Relaxed crystal structures

MnGa2 (P4/mmm), relaxed in PBEsol:
{"group": "P4/mmm", "cell": {"a": 4.2, "c": 2.606}, "sites": [["Mn", "1a", 0, 0, 0], ["Ga", "2e", 0, 0.5, 0.5]]}

MnGa2 (P4/mmm), relaxed in PBEsol:
{"group": "P4/mmm", "cell": {"a": 2.692, "c": 5.982}, "sites": [["Mn", "1a", 0, 0, 0], ["Ga", "2h", 0.5, 0.5, 0.2885]]}

VFe14Al (Pm-3m), relaxed in r2SCAN:
{"group": "Pm-3m", "cell": {"a": 5.743}, "sites": [["V", "1a", 0, 0, 0], ["Al", "1b", 0.5, 0.5, 0.5], ["Fe", "3c", 0, 0.5, 0.5], ["Fe", "3d", 0.5, 0, 0], ["Fe", "8g", 0.2483, 0.2483, 0.2483]]}

NbPd9Cd2 (P4/mmm), relaxed in r2SCAN:
{"group": "P4/mmm", "cell": {"a": 4.011, "c": 11.718}, "sites": [["Nb", "1c", 0.5, 0.5, 0], ["Cd", "2g", 0, 0, 0.3312], ["Pd", "1a", 0, 0, 0], ["Pd", "2e", 0, 0.5, 0.5], ["Pd", "2h", 0.5, 0.5, 0.333], ["Pd", "4i", 0, 0.5, 0.158]]}

NbPd9Cd2 (P4/mmm), relaxed in r2SCAN:
{"group": "P4/mmm", "cell": {"a": 3.954, "c": 12.047}, "sites": [["Nb", "1a", 0, 0, 0], ["Cd", "2g", 0, 0, 0.3336], ["Pd", "1c", 0.5, 0.5, 0], ["Pd", "2e", 0, 0.5, 0.5], ["Pd", "2h", 0.5, 0.5, 0.3271], ["Pd", "4i", 0, 0.5, 0.1574]]}
